Relaxed point defects in Zr3Ta2C5 (R-3m)

Each is one defect in a periodic cell, named by the atoms that it adds and removes. Nearby atoms may have rearranged, and its site needn't be the most stable one. Unless it was free, the lattice is the bulk crystal's, which may come from another functional.

One interstitial Be atom (BeC35Ta14Zr21), relaxed in r2SCAN with the lattice free:
71
Lattice="-8.153 -2.8243 0 14.6754 -2.8243 0 24.4589 -4.7071 13.3781" pbc="T T T"
Zr 4.892 -2.826 0.011
C 4.865 -4.692 1.373
C 8.168 -4.717 1.369
C 11.414 -4.692 1.369
C 3.29 -1.869 1.373
C 6.522 -1.917 1.373
C 9.769 -1.893 1.369
C 0 -1.885 1.466
Ta -0.015 -4.048 2.581
Ta 9.784 -3.768 2.636
Ta 12.81 -3.614 2.581
Ta 16.557 -3.641 2.581
Ta -3.195 -3.759 2.652
Ta 6.498 -3.829 2.652
Ta 3.221 -3.715 2.652
Be 14.676 -4.709 3.218
C 9.826 -5.637 3.921
C 13.121 -5.617 3.858
C 16.239 -5.601 3.858
C 8.144 -2.869 3.921
C 14.667 -2.909 3.858
C 4.892 -2.826 3.897
C 11.382 -2.796 3.921
Zr 4.876 -4.704 5.331
Zr 8.157 -4.714 5.329
Zr 11.417 -4.703 5.329
Zr 17.95 -4.697 5.331
Zr 21.202 -4.726 5.331
Zr 9.777 -1.886 5.329
Zr 14.676 -4.709 5.527
C 14.667 -6.596 6.718
C 17.934 -6.589 6.685
C 21.197 -6.596 6.685
C 9.784 -3.768 6.686
C 13.045 -3.758 6.718
C 16.314 -3.773 6.718
C 19.572 -3.767 6.685
Zr 21.197 -8.461 8.095
Zr 13.033 -5.659 8.095
Zr 16.319 -5.656 8.095
Zr 19.567 -5.65 8.057
Zr 22.832 -5.653 8.063
Zr 26.086 -5.652 8.063
Zr 9.785 -5.646 8.063
C 19.561 -7.531 9.474
C 22.835 -7.532 9.483
C 26.086 -7.528 9.483
C 14.676 -4.709 9.491
C 17.942 -4.704 9.474
C 21.2 -4.716 9.474
C 24.457 -4.715 9.483
Ta 14.673 -6.585 10.73
Ta 17.95 -6.609 10.715
Ta 21.206 -6.572 10.715
Ta 24.459 -6.592 10.712
Ta 27.728 -6.593 10.73
Ta 30.977 -6.598 10.73
Ta 34.222 -6.595 10.715
C 24.46 -8.471 11.975
C 27.715 -8.465 11.963
C 30.976 -8.484 11.963
C 19.567 -5.65 11.954
C 22.832 -5.653 11.975
C 26.086 -5.652 11.975
C 29.362 -5.65 11.963
Zr 32.603 -7.568 13.338
Zr 19.602 -7.524 13.338
Zr 35.848 -7.508 13.338
Zr 22.832 -7.529 13.366
Zr 26.084 -7.533 13.366
Zr 24.462 -4.714 13.366
